Relaxed surfaces of ZnAlPt2 (P4/mmm)

Miller indices refer to the conventional cell with roughly a = 4.0 Å, c = 3.5 Å. A slab's termination, or an adsorbate's site, needn't be the most stable one. Unless it was free, the lattice is the bulk crystal's, which may come from another functional.

A (111) slab with H added as an adsorbate (Al4HPt8Zn4), relaxed in RPBE with the first 8 atoms held:
17
Lattice="5.4357 0 0 2.3997 4.8773 0 0 0 20.9645" pbc="T T F"
Zn 4.765 2.966 5.699
Al 0.874 0.544 5.906
Pt 3.586 0.52 5.879
Pt 2.05 2.988 5.879
Zn 2.814 1.752 8.04
Al 6.734 4.192 7.994
Pt 5.526 1.766 8.207
Pt 4.024 4.179 8.207
Pt 3.37 0.397 10.265
Pt 1.756 2.812 10.314
Zn 0.603 0.358 10.405
Al 4.498 2.8 10.456
Al 2.26 1.312 12.538
Pt 3.454 3.782 12.563
Pt 4.887 1.289 12.654
Zn 6.14 3.765 12.759
H 5.223 1.557 14.19
